Relaxed structures from a DFT study of these cases:
- the B step (close-packed, with a triangular microfacet) on the (111) surface of NiSi2; fluorite structure, unreconstructed, terrace ending in a whole Si-Ni-Si layer, one layer high, from the vicinal (221) surface with terraces 11.0 Å wide
- the (221) surface of NiSi2; fluorite structure, unreconstructed, terrace ending in a whole Si-Ni-Si layer, vicinal to (111)

They can include metastable forms, forms that only their symmetry keeps from distorting, and reference structures, such as a clean host or a free molecule. Many lattices were held, and may come from another functional.

A slab (19 Ni and 38 Si atoms), relaxed in PBEsol:
57
Lattice="3.8125 0 0 0 11.4375 0 0 0 29.1" pbc="T T F"
Si 0 6.841 6.199
Ni 1.906 5.621 6.648
Si 0 4.335 6.983
Si 1.906 10.129 7.024
Ni 0 8.869 7.417
Si 0 2.005 7.768
Si 1.906 7.602 7.793
Ni 1.906 0.69 8.226
Si 0 10.842 8.636
Si 1.906 5.033 8.781
Ni 0 3.814 9.329
Si 1.906 2.52 9.602
Si 0 8.264 9.613
Ni 1.906 6.99 10.084
Si 1.906 0.02 10.452
Si 0 5.733 10.549
Ni 0 10.191 10.929
Si 1.906 8.919 11.382
Si 0 3.149 11.481
Ni 1.906 1.876 11.875
Si 0 0.626 12.304
Si 1.906 6.344 12.322
Ni 0 5.074 12.793
Si 1.906 3.797 13.213
Si 0 9.545 13.177
Ni 1.906 8.276 13.636
Si 1.906 1.255 14.113
Si 0 7.001 14.082
Ni 0 0 14.55
Si 0 4.437 15.018
Si 1.906 10.183 14.987
Ni 1.906 3.162 15.464
Si 0 1.893 15.923
Si 1.906 7.641 15.887
Ni 0 6.364 16.307
Si 1.906 5.093 16.778
Si 0 10.811 16.796
Ni 1.906 9.561 17.225
Si 0 8.288 17.619
Si 1.906 2.518 17.718
Ni 0 1.247 18.171
Si 0 5.705 18.551
Si 1.906 11.417 18.648
Ni 1.906 4.448 19.016
Si 0 3.173 19.487
Si 1.906 8.917 19.498
Ni 0 7.623 19.771
Si 1.906 6.405 20.319
Si 0 0.596 20.464
Ni 1.906 10.748 20.874
Si 1.906 3.835 21.307
Si 0 9.432 21.332
Ni 0 2.569 21.683
Si 1.906 1.308 22.076
Si 0 7.102 22.117
Ni 1.906 5.817 22.452
Si 0 4.596 22.901

A slab (14 Ni and 28 Si atoms), relaxed in PBEsol:
42
Lattice="3.8125 0 0 0 11.4375 0 0 0 24.6" pbc="T T F"
Si 0.953 3.361 6.177
Ni 2.859 2.139 6.621
Si 0.953 0.853 6.967
Si 2.859 6.649 6.986
Ni 0.953 5.388 7.383
Si 2.859 4.124 7.769
Si 0.953 9.957 7.752
Ni 2.859 8.633 8.198
Si 0.953 7.345 8.623
Si 2.859 1.557 8.762
Ni 0.953 0.34 9.317
Si 0.953 4.788 9.588
Si 2.859 10.468 9.568
Ni 2.859 3.518 10.054
Si 2.859 7.962 10.427
Si 0.953 2.267 10.535
Ni 0.953 6.694 10.933
Si 2.859 5.412 11.408
Si 0.953 11.109 11.467
Ni 2.859 9.818 11.825
Si 2.859 2.871 12.301
Si 0.953 8.567 12.299
Ni 0.953 1.62 12.775
Si 2.859 0.329 13.133
Si 0.953 6.026 13.192
Ni 2.859 4.744 13.667
Si 2.859 9.17 14.065
Si 0.953 3.475 14.173
Ni 0.953 7.92 14.546
Si 0.953 0.97 15.032
Si 2.859 6.65 15.012
Ni 2.859 11.097 15.283
Si 0.953 9.88 15.838
Si 2.859 4.092 15.977
Ni 0.953 2.805 16.402
Si 2.859 1.481 16.848
Si 0.953 7.313 16.831
Ni 2.859 6.05 17.217
Si 0.953 4.789 17.614
Si 2.859 10.585 17.633
Ni 0.953 9.299 17.979
Si 2.859 8.076 18.423

A slab (19 Ni and 40 Si atoms), relaxed in PBEsol:
59
Lattice="3.8125 0 0 0 11.4375 0 0 0 29.1" pbc="T T F"
Si 1.906 1.158 6.054
Si 0 6.971 6.18
Ni 1.906 5.753 6.607
Si 0 4.453 6.913
Si 1.906 10.283 6.889
Ni 0 8.985 7.377
Si 0 1.997 7.482
Si 1.906 7.711 7.762
Ni 1.906 0.72 8.391
Si 1.906 5.058 8.712
Si 0 10.862 8.706
Ni 0 3.806 9.222
Si 0 8.303 9.57
Si 1.906 2.575 9.661
Ni 1.906 7.01 10.033
Si 1.906 0.016 10.534
Si 0 5.741 10.48
Ni 0 10.161 10.989
Si 0 3.155 11.416
Si 1.906 8.89 11.398
Ni 1.906 1.903 11.925
Si 0 0.636 12.308
Si 1.906 6.355 12.274
Ni 0 5.086 12.736
Si 1.906 3.828 13.206
Si 0 9.514 13.213
Ni 1.906 8.233 13.649
Si 1.906 1.273 14.138
Si 0 6.974 14.103
Ni 0 0 14.55
Si 0 4.464 14.997
Si 1.906 10.164 14.962
Ni 1.906 3.204 15.451
Si 0 1.923 15.887
Si 1.906 7.609 15.894
Ni 0 6.352 16.364
Si 1.906 5.083 16.826
Si 0 10.802 16.792
Ni 1.906 9.534 17.175
Si 1.906 2.548 17.702
Si 0 8.283 17.684
Ni 0 1.277 18.111
Si 0 5.696 18.62
Si 1.906 11.421 18.566
Ni 1.906 4.428 19.067
Si 1.906 8.863 19.439
Si 0 3.135 19.53
Ni 0 7.631 19.878
Si 0 0.575 20.394
Si 1.906 6.379 20.388
Ni 1.906 10.718 20.709
Si 1.906 3.727 21.338
Si 0 9.44 21.618
Ni 0 2.453 21.723
Si 1.906 1.155 22.211
Si 0 6.984 22.187
Ni 1.906 5.684 22.493
Si 0 4.467 22.92
Si 1.906 10.28 23.046

A slab (13 Ni and 28 Si atoms), relaxed in PBEsol:
41
Lattice="3.8125 0 0 0 11.4375 0 0 0 23.7" pbc="T T F"
Si 0 10.687 6.022
Si 1.906 5.082 6.147
Ni 0 3.842 6.58
Si 1.906 2.554 6.898
Si 0 8.372 6.863
Ni 1.906 7.073 7.35
Si 1.906 0.073 7.506
Si 0 5.8 7.744
Ni 0 10.235 8.363
Si 0 3.166 8.698
Si 1.906 8.937 8.698
Ni 1.906 1.906 9.19
Si 0 0.666 9.619
Si 1.906 6.409 9.554
Ni 0 5.123 10.015
Si 1.906 3.843 10.474
Si 0 9.54 10.511
Ni 1.906 8.25 10.989
Si 1.906 1.256 11.39
Si 0 6.974 11.429
Ni 0 0 11.85
Si 0 4.463 12.271
Si 1.906 10.181 12.31
Ni 1.906 3.187 12.711
Si 0 1.898 13.189
Si 1.906 7.594 13.226
Ni 0 6.314 13.685
Si 1.906 5.028 14.146
Si 0 10.772 14.081
Ni 1.906 9.532 14.51
Si 1.906 2.501 15.002
Si 0 8.271 15.002
Ni 0 1.202 15.337
Si 0 5.638 15.956
Si 1.906 11.365 16.194
Ni 1.906 4.365 16.35
Si 0 3.066 16.837
Si 1.906 8.883 16.802
Ni 0 7.596 17.12
Si 1.906 6.356 17.553
Si 0 0.751 17.678

A slab (20 Ni and 38 Si atoms), relaxed in PBEsol:
58
Lattice="3.8125 0 0 0 11.4375 0 0 0 29.1" pbc="T T F"
Ni 0.953 3.998 6.247
Si 2.859 2.754 6.47
Si 0.953 8.557 6.603
Ni 2.859 7.361 7.021
Si 2.859 0.443 7.299
Si 0.953 6.032 7.299
Ni 0.953 10.574 7.792
Si 2.859 9.305 8.184
Si 0.953 3.486 8.338
Ni 2.859 2.258 8.855
Si 2.859 6.651 9.122
Si 0.953 0.97 9.15
Ni 0.953 5.416 9.664
Si 0.953 9.891 10.001
Si 2.859 4.168 10.096
Ni 2.859 8.609 10.465
Si 0.953 7.339 10.922
Si 2.859 1.581 11.006
Ni 0.953 0.307 11.428
Si 2.859 10.482 11.847
Si 0.953 4.764 11.872
Ni 2.859 3.499 12.343
Si 2.859 7.955 12.721
Si 0.953 2.227 12.761
Ni 0.953 6.684 13.191
Si 2.859 5.41 13.659
Si 0.953 11.115 13.658
Ni 2.859 9.845 14.098
Si 0.953 8.58 14.533
Si 2.859 2.857 14.567
Ni 0.953 1.592 15.002
Si 2.859 0.323 15.442
Si 0.953 6.027 15.441
Ni 2.859 4.754 15.909
Si 2.859 9.211 16.339
Si 0.953 3.483 16.379
Ni 0.953 7.938 16.757
Si 2.859 6.673 17.228
Si 0.953 0.956 17.253
Ni 2.859 11.13 17.672
Si 0.953 9.856 18.094
Si 2.859 4.099 18.178
Ni 0.953 2.828 18.635
Si 0.953 7.27 19.004
Si 2.859 1.547 19.099
Ni 2.859 6.022 19.436
Si 2.859 10.468 19.95
Si 0.953 4.786 19.978
Ni 0.953 9.18 20.245
Si 2.859 7.952 20.762
Si 0.953 2.132 20.916
Ni 2.859 0.864 21.308
Si 2.859 5.405 21.801
Si 0.953 10.995 21.801
Ni 0.953 4.076 22.079
Si 2.859 2.88 22.497
Si 0.953 8.683 22.63
Ni 2.859 7.44 22.853

A slab (15 Ni and 28 Si atoms), relaxed in PBEsol:
43
Lattice="3.8125 0 0 0 11.4375 0 0 0 24.6" pbc="T T F"
Ni 1.906 0.501 6.255
Si 0 10.695 6.462
Si 1.906 5.068 6.569
Ni 0 3.858 7
Si 1.906 2.538 7.299
Si 0 8.381 7.278
Ni 1.906 7.077 7.756
Si 0 5.805 8.163
Si 1.906 11.423 8.344
Ni 0 10.182 8.848
Si 0 3.165 9.111
Si 1.906 8.89 9.146
Ni 1.906 1.933 9.659
Si 1.906 6.396 9.973
Si 0 0.67 10.076
Ni 0 5.127 10.444
Si 1.906 3.859 10.919
Si 0 9.503 10.999
Ni 1.906 8.219 11.435
Si 1.906 1.279 11.861
Si 0 6.963 11.891
Ni 0 0 12.3
Si 0 4.475 12.709
Si 1.906 10.158 12.739
Ni 1.906 3.219 13.165
Si 0 1.935 13.601
Si 1.906 7.578 13.681
Ni 0 6.311 14.156
Si 0 10.767 14.524
Si 1.906 5.041 14.627
Ni 1.906 9.504 14.941
Si 1.906 2.547 15.454
Si 0 8.273 15.489
Ni 0 1.255 15.752
Si 1.906 0.015 16.256
Si 0 5.633 16.437
Ni 1.906 4.36 16.844
Si 0 3.057 17.322
Si 1.906 8.9 17.301
Ni 0 7.58 17.6
Si 1.906 6.37 18.031
Si 0 0.743 18.138
Ni 1.906 10.936 18.345
